Relaxed structures: F-43m SiGe(110) on I-42d CuGaSe2(110)

2 cells of SiGe(110) on 1 of CuGaSe2(110), with [1-1-2] along [1-11]; the film is strained by +1.1% and −0.2% in the plane and −0.1% along its normal. The learned potential PET-MAD placed the film on the substrate, for up to three pairs of terminations. DFT then relaxed up to 6 Å on each side of the interface, with the rest of the substrate held and the rest of the film rigid, and the same atoms of each slab alone.

The strained slab of F-43m SiGe(110) alone (Ge24H4Si24), relaxed in r2SCAN+rVV10:
52
Lattice="6.7912 0 0 -2.1829 6.4309 0 0 0 38.4" pbc="T T F"
Ge 3.505 2.302 7.722
Ge -0.983 5.518 7.722
Si 3.278 0.032 8.488
Si 5.582 3.247 8.489
Ge 0.3 2.168 9.95
Si 2.568 2.976 9.883
Ge 2.604 5.383 9.949
Si -1.919 6.191 9.883
Ge 3.654 2.197 11.888
Si -0.866 3.003 11.905
Ge -0.833 5.413 11.888
Si 1.439 6.218 11.905
Ge 0.271 2.188 13.86
Si 2.537 2.998 13.86
Ge 2.575 5.403 13.86
Si -1.95 6.213 13.86
Ge 3.667 2.188 15.813
Si -0.858 2.998 15.813
Ge -0.82 5.403 15.813
Si 1.446 6.213 15.813
Ge 0.271 2.188 17.767
Si 2.537 2.998 17.767
Ge 2.575 5.403 17.767
Si -1.95 6.213 17.767
Ge 3.667 2.188 19.721
Si -0.858 2.998 19.721
Ge -0.82 5.403 19.721
Si 1.446 6.213 19.721
Ge 0.271 2.188 21.675
Si 2.537 2.998 21.675
Ge 2.575 5.403 21.675
Si -1.95 6.213 21.675
Ge 3.667 2.188 23.629
Si -0.858 2.998 23.629
Ge -0.82 5.403 23.629
Si 1.446 6.213 23.629
Ge 0.27 2.189 25.58
Si 2.539 2.998 25.582
Ge 2.574 5.405 25.58
Si -1.948 6.213 25.582
Ge 3.668 2.189 27.531
Si -0.86 3.001 27.535
Ge -0.819 5.404 27.531
Si 1.445 6.216 27.535
Ge 0.291 2.175 29.448
Ge 2.595 5.391 29.448
Si 2.529 3.006 29.463
Si -1.958 6.221 29.463
H 3.241 2.498 30.673
H -0.431 2.69 30.705
H -1.246 5.714 30.673
H 1.873 5.906 30.705
